Relaxed surfaces of HfZr (P-6m2)

Miller indices refer to the conventional cell with roughly a = 3.2 Å, c = 5.1 Å. A slab's termination, or an adsorbate's site, needn't be the most stable one. Unless it was free, the lattice is the bulk crystal's, which may come from another functional.

A (0001) slab (3 Hf and 3 Zr atoms), relaxed in r2SCAN with the first 2 atoms held:
6
Lattice="3.2202 0 0 -1.6101 2.7888 0 0 0 27.7602" pbc="T T F"
Hf 0 0 12.604
Zr 0 1.859 15.156
Hf 0 0 7.587
Zr 0 1.859 9.987
Hf 0 0 17.775
Zr 0 1.859 20.168

A (10-11) slab (6 Hf and 6 Zr atoms), relaxed in r2SCAN with the first 4 atoms held:
12
Lattice="3.2202 0 0 1.6101 5.8163 0 0 0 27.6443" pbc="T T F"
Zr 3.22 4.936 12.395
Hf 3.22 1.805 12.802
Zr 1.61 3.599 14.842
Hf 1.61 0.468 15.25
Zr 1.61 1.776 7.58
Hf 3.22 4.37 8.027
Zr 3.22 0.504 9.905
Hf 1.61 3.156 10.353
Zr 3.22 2.225 17.322
Hf 1.61 4.924 17.722
Zr 1.61 0.986 19.677
Hf 3.22 3.633 20.025

A (11-20) slab (10 Hf and 10 Zr atoms), relaxed in r2SCAN:
20
Lattice="5.1041 0 0 0 5.5775 0 0 0 29.4908" pbc="T T F"
Zr 2.552 3.558 7.616
Hf 0 0.116 7.667
Zr 2.552 0.969 9.118
Hf 0 2.753 9.148
Hf 0 0.013 10.73
Zr 2.552 3.713 10.707
Zr 2.552 0.934 12.317
Hf 0 2.799 12.326
Hf 0 0.015 13.936
Zr 2.552 3.721 13.93
Zr 2.552 0.933 15.561
Hf 0 2.804 15.554
Hf 0 0.01 17.164
Zr 2.552 3.723 17.174
Zr 2.552 0.924 18.784
Hf 0 2.802 18.761
Hf 0 5.541 20.343
Zr 2.552 3.758 20.373
Hf 0 2.905 21.824
Zr 2.552 0.769 21.875

A (10-12) slab (8 Hf and 8 Zr atoms), relaxed in r2SCAN with the first 6 atoms held:
16
Lattice="3.2202 0 0 0 7.5605 0 0 0 28.8065" pbc="T T F"
Zr 0 6.54 11.893
Hf 1.61 1.388 13.148
Zr 1.61 4.483 13.776
Hf 0 6.892 15.031
Zr 0 2.426 15.658
Hf 1.61 4.834 16.914
Hf 0 7.266 7.735
Zr 0 3.07 8.155
Hf 1.61 5.41 9.469
Zr 1.61 1.054 9.918
Hf 0 3.382 11.294
Zr 1.61 0.389 17.522
Hf 0 2.781 18.833
Zr 0 5.927 19.423
Hf 1.61 0.827 20.592
Zr 1.61 3.969 21.145

A (10-10) slab (6 Hf and 6 Zr atoms), relaxed in r2SCAN with the first 4 atoms held:
12
Lattice="3.2202 0 0 0 5.1041 0 0 0 29.8734" pbc="T T F"
Hf 0 0 13.078
Zr 1.61 2.552 14.007
Hf 1.61 0 15.866
Zr 0 2.552 16.796
Hf 0 0 7.642
Zr 1.61 2.552 8.476
Hf 1.61 0 10.299
Zr 0 2.552 11.214
Hf 0 0 18.639
Zr 1.61 2.552 19.593
Hf 1.61 0 21.37
Zr 0 2.552 22.284

A (20-23) slab (14 Hf and 14 Zr atoms), relaxed in r2SCAN with the first 12 atoms held:
28
Lattice="3.2202 0 0 1.6101 13.1985 0 0 0 29.1997" pbc="T T F"
Hf 1.61 9.663 11.814
Zr 1.61 12.815 11.994
Hf 1.61 2.18 12.892
Zr 1.61 5.332 13.072
Hf 3.22 7.895 13.971
Zr 3.22 11.048 14.15
Hf 3.22 0.412 15.049
Zr 3.22 3.565 15.229
Hf 1.61 6.128 16.128
Zr 1.61 9.28 16.307
Hf 3.22 11.843 17.206
Zr 1.61 1.797 17.386
Zr 3.22 3.032 7.771
Hf 1.61 12.956 7.783
Hf 1.61 5.578 8.636
Zr 1.61 8.955 8.747
Hf 3.22 11.39 9.742
Zr 1.61 1.404 9.803
Hf 3.22 3.97 10.718
Zr 3.22 7.167 10.807
Hf 3.22 4.315 18.367
Zr 3.22 7.455 18.506
Hf 1.61 10.081 19.357
Zr 3.22 0.068 19.517
Hf 1.61 2.583 20.391
Zr 1.61 5.853 20.623
Hf 3.22 8.452 21.386
Zr 3.22 11.601 21.485

A (21-30) slab (15 Hf and 15 Zr atoms), relaxed in r2SCAN with the first 14 atoms held:
30
Lattice="5.1041 0 0 0 8.5198 0 0 0 30.1081" pbc="T T F"
Hf 0 3.651 11.716
Zr 2.552 1.826 12.068
Hf 0 6.694 12.77
Zr 2.552 4.868 13.122
Hf 0 1.217 13.824
Zr 2.552 7.911 14.176
Hf 0 4.26 14.878
Zr 2.552 2.434 15.23
Hf 0 7.303 15.932
Zr 2.552 5.477 16.284
Hf 0 1.826 16.986
Zr 2.552 0 17.338
Hf 0 4.868 18.041
Zr 2.552 3.043 18.392
Hf 0 0.075 7.734
Zr 2.552 6.55 8.008
Hf 0 2.987 8.644
Zr 2.552 1.175 8.932
Hf 0 6.067 9.679
Zr 2.552 4.309 9.962
Hf 0 0.651 10.705
Zr 2.552 7.311 11.005
Hf 0 7.889 19.079
Zr 2.552 6.029 19.433
Hf 0 2.378 20.118
Zr 2.552 0.617 20.44
Hf 0 5.495 21.142
Zr 2.552 3.65 21.535
Hf 0 0.098 22.045
Zr 2.552 6.606 22.431

A (11-21) slab (10 Hf and 10 Zr atoms), relaxed in r2SCAN with the first 8 atoms held:
20
Lattice="5.5775 0 0 2.7888 5.352 0 0 0 29.5873" pbc="T T F"
Zr 4.648 0.981 12.107
Hf 2.789 3.415 12.874
Zr 1.859 0.496 13.642
Hf 5.578 2.93 14.41
Zr 4.648 0.012 15.178
Hf 2.789 2.446 15.945
Zr 4.648 4.88 16.713
Hf 5.578 1.961 17.481
Zr 1.969 2.593 7.707
Hf 5.462 4.754 8.392
Zr 4.587 1.918 8.965
Hf 2.84 4.41 9.87
Zr 1.906 1.487 10.526
Hf 5.569 3.882 11.315
Zr 7.458 4.392 18.294
Hf 2.762 1.461 19.037
Zr 4.612 3.844 19.767
Hf 5.684 0.998 20.553
Zr 2.014 3.523 21.254
Hf 2.755 0.398 21.81

A (11-22) slab (11 Hf and 11 Zr atoms), relaxed in r2SCAN:
22
Lattice="5.5775 0 0 0 6.035 0 0 0 28.6173" pbc="T T F"
Zr 4.673 2.979 7.668
Hf 5.575 5.95 7.716
Zr 1.765 2.111 8.826
Hf 2.894 5.107 8.883
Zr 4.624 1.367 10.215
Hf 0.024 4.357 10.231
Zr 1.886 0.424 11.565
Hf 2.75 3.433 11.573
Hf 5.572 2.581 12.969
Zr 4.638 5.6 12.959
Hf 2.792 1.739 14.309
Zr 1.841 4.757 14.309
Hf 5.572 0.898 15.648
Zr 4.638 3.914 15.658
Hf 2.75 0.045 17.045
Zr 1.886 3.055 17.052
Zr 4.624 2.112 18.402
Hf 0.024 5.157 18.386
Hf 2.894 4.407 19.734
Zr 1.765 1.368 19.792
Zr 4.673 0.5 20.949
Hf 5.575 3.564 20.902

A (10-13) slab (11 Hf and 11 Zr atoms), relaxed in r2SCAN with the first 10 atoms held:
22
Lattice="3.2202 0 0 1.6101 9.8003 0 0 0 29.7662" pbc="T T F"
Zr 1.61 3.194 11.857
Hf 1.61 7.697 12.099
Zr 3.22 0.813 13.31
Hf 3.22 5.316 13.552
Zr 3.22 8.233 14.762
Hf 1.61 2.936 15.004
Zr 1.61 5.852 16.214
Hf 3.22 0.555 16.457
Zr 3.22 3.471 17.667
Hf 3.22 7.975 17.909
Zr 1.61 0.674 7.612
Hf 1.61 4.77 7.915
Zr 1.61 7.983 8.891
Hf 3.22 2.606 9.271
Zr 3.22 5.598 10.318
Hf 1.61 0.152 10.632
Zr 1.61 1.195 19.119
Hf 1.61 5.611 19.42
Zr 1.61 8.55 20.572
Hf 3.22 3.194 20.822
Zr 3.22 6.255 21.894
Hf 1.61 0.856 22.125

A (11-23) slab (13 Hf and 13 Zr atoms), relaxed in r2SCAN with the first 10 atoms held:
26
Lattice="5.5775 0 0 2.7888 7.0273 0 0 0 29.618" pbc="T T F"
Hf 2.789 2.6 12.178
Zr 7.437 5.561 12.762
Hf 5.578 1.494 13.347
Zr 4.648 4.454 13.932
Hf 2.789 0.387 14.517
Zr 1.859 3.347 15.101
Hf 2.789 6.308 15.686
Zr 4.648 2.241 16.271
Hf 5.578 5.201 16.856
Zr 1.859 1.134 17.44
Hf 2.843 6.916 7.717
Zr 4.698 2.87 8.209
Hf 5.619 5.928 8.836
Zr 1.787 1.836 9.204
Hf 2.868 4.755 9.786
Zr 4.634 0.738 10.428
Hf 5.595 3.72 11.002
Zr 4.608 6.675 11.597
Hf 2.845 4.105 18.02
Zr 7.427 7.016 18.629
Hf 5.603 3.032 19.168
Zr 4.585 6.023 19.905
Hf 2.863 1.929 20.346
Zr 7.417 4.798 20.823
Hf 5.532 0.929 21.368
Zr 4.633 3.771 21.941

A (20-21) slab (12 Hf and 12 Zr atoms), relaxed in r2SCAN with the first 10 atoms held:
24
Lattice="3.2202 0 0 1.6101 10.5822 0 0 0 30.0202" pbc="T T F"
Zr 3.22 1.482 11.759
Hf 1.61 9.112 12.88
Zr 3.22 6.406 13.105
Hf 3.22 3.454 14.225
Zr 1.61 0.747 14.45
Hf 3.22 8.377 15.571
Zr 1.61 5.671 15.795
Hf 1.61 2.719 16.916
Zr 3.22 0.012 17.14
Hf 1.61 7.643 18.261
Hf 1.61 10.416 7.675
Zr 3.22 7.883 7.789
Hf 3.22 4.892 8.933
Zr 1.61 2.157 9.138
Hf 3.22 9.84 10.231
Zr 1.61 7.17 10.345
Hf 1.61 4.199 11.502
Zr 3.22 4.914 18.552
Hf 3.22 1.985 19.66
Zr 3.22 9.863 19.806
Hf 3.22 6.965 20.866
Zr 1.61 4.229 21.172
Hf 1.61 1.228 22.194
Zr 1.61 9.253 22.406

A (0001) slab (12 Hf and 12 Zr atoms), relaxed in r2SCAN:
24
Lattice="3.2202 0 0 0 11.155 0 0 0 30.3123" pbc="T T F"
Zr 1.61 0.193 7.676
Zr 0 8.776 7.785
Hf 0 5.464 9.94
Hf 1.61 2.428 10.015
Hf 1.61 8.182 10.215
Hf 0 10.876 10.16
Zr 1.61 4.417 12.356
Zr 0 1.627 12.551
Zr 0 7.129 12.643
Zr 1.61 9.939 12.739
Hf 1.61 2.527 15.095
Hf 0 5.3 15.083
Hf 1.61 8.105 15.217
Hf 0 10.877 15.229
Zr 1.61 4.362 17.573
Zr 0 1.552 17.67
Zr 0 7.204 17.762
Zr 1.61 9.994 17.956
Hf 1.61 2.605 20.097
Hf 0 5.298 20.152
Hf 1.61 8.006 20.297
Hf 0 11.042 20.372
Zr 0 3.199 22.528
Zr 1.61 5.771 22.636
